Relaxed point defects in Be3Te2IBr (I-42d)

Each is one defect in a periodic cell, named by the atoms that it adds and removes. Nearby atoms may have rearranged, and its site needn't be the most stable one. Unless it was free, the lattice is the bulk crystal's, which may come from another functional.

Li in place of one Be atom (Be23Br8I8LiTe16, charge -1), relaxed in r2SCAN:
56
Lattice="-11.2802 0 0 0 -11.2802 0 -5.6401 -5.6401 11.0987" pbc="T T T"
Br -8.261 -11.261 0.003
Te -5.569 -8.445 0.009
Te -8.469 -5.646 0.027
Te -2.806 -5.579 0.019
Br -0.043 -3.015 0.01
Te -5.688 -2.798 0.003
Be -4.177 -9.939 1.327
Be -1.292 -7.041 1.29
Be -9.985 -4.229 1.309
Be -7.004 -7.052 1.415
Be -4.269 -4.195 1.429
Be -7.114 -1.342 1.352
I -11.275 -11.283 2.745
Te -5.65 -11.261 2.75
Te -2.687 -8.528 2.706
I -8.431 -8.434 2.772
I -11.278 -5.635 2.778
Te -5.632 -5.638 2.81
Te -8.594 -2.809 2.777
I -2.869 -2.811 2.804
Be -7.021 -9.825 4.144
Be -4.321 -12.716 4.165
Be -12.598 -9.91 4.238
Be -4.112 -7.063 4.153
Be -7.089 -4.244 4.224
Be -9.988 -12.671 4.253
Br -2.76 -5.943 5.357
Te -8.496 -11.215 5.531
Br -11.285 -8.655 5.529
Te -5.603 -8.434 5.548
Te -5.725 -14.072 5.561
Br -11.306 -13.896 5.569
Te -2.825 -11.322 5.55
Br -8.266 -5.609 5.559
Li -4.135 -4.575 6.81
Be -7.085 -12.635 6.928
Be -9.945 -9.816 6.889
Be -7.024 -6.927 6.907
Be -12.654 -12.728 6.952
Be -4.212 -9.885 6.952
I -8.46 -14.045 8.328
Te -11.282 -11.255 8.319
Te -5.638 -11.269 8.338
I -14.12 -8.476 8.345
Te -8.506 -8.357 8.297
I -11.298 -5.608 8.309
Te -14.058 -14.16 8.376
I -5.764 -5.747 8.504
Be -15.508 -12.717 9.743
Be -9.831 -12.633 9.693
Be -12.726 -9.883 9.699
Be -7.013 -9.815 9.732
Be -12.662 -15.538 9.811
Be -9.913 -6.945 9.77
Br -16.88 -13.888 11.085
Br -8.674 -5.649 11.085

Li in place of one Be atom (Be23Br8I8LiTe16, atomic moments summing to 0.6 μB), relaxed in r2SCAN:
56
Lattice="-11.2802 0 0 0 -11.2802 0 -5.6401 -5.6401 11.0987" pbc="T T T"
Br -8.286 -11.264 0.009
Te -8.462 -5.629 0.024
Te -2.816 -5.579 0.011
Br -0.044 -3.001 0.017
Be -4.187 -9.951 1.302
Be -1.299 -7.027 1.289
Be -10.01 -4.231 1.315
Be -7.124 -1.345 1.349
Be -7.021 -7.05 1.42
Be -4.269 -4.188 1.414
I -11.272 -11.296 2.729
Te -5.652 -11.264 2.743
Te -2.699 -8.526 2.679
I -8.445 -8.422 2.778
I -11.285 -5.63 2.789
Te -5.62 -5.634 2.805
Te -8.573 -2.818 2.788
I -2.865 -2.817 2.797
Be -4.303 -12.707 4.141
Be -7.023 -9.82 4.128
Be -4.106 -7.075 4.14
Be -9.988 -12.667 4.242
Be -12.586 -9.901 4.205
Be -7.076 -4.274 4.234
Br -2.748 -5.956 5.346
Te -2.821 -11.297 5.527
Te -8.482 -11.216 5.521
Br -11.286 -8.653 5.513
Te -5.6 -8.437 5.544
Te -5.685 -14.051 5.573
Br -11.301 -13.889 5.567
Br -8.253 -5.59 5.58
Li -4.144 -4.642 6.789
Be -12.652 -12.703 6.885
Be -7.086 -12.636 6.934
Be -4.206 -9.873 6.948
Be -9.945 -9.809 6.858
Be -7.006 -6.924 6.894
I -8.455 -14.042 8.328
Te -11.288 -11.242 8.315
Te -5.653 -11.241 8.332
I -14.12 -8.452 8.333
Te -8.502 -8.352 8.291
I -11.31 -5.608 8.294
Te -14.042 -14.072 8.43
I -5.751 -5.745 8.525
Be -9.836 -12.631 9.678
Be -12.74 -9.862 9.681
Be -7.019 -9.796 9.745
Be -12.676 -15.6 9.811
Be -15.582 -12.682 9.763
Be -9.919 -6.945 9.76
Te -11.232 -14.07 11.094
Br -16.886 -13.885 11.09
Te -11.337 -8.431 11.097
Br -8.68 -5.655 11.07
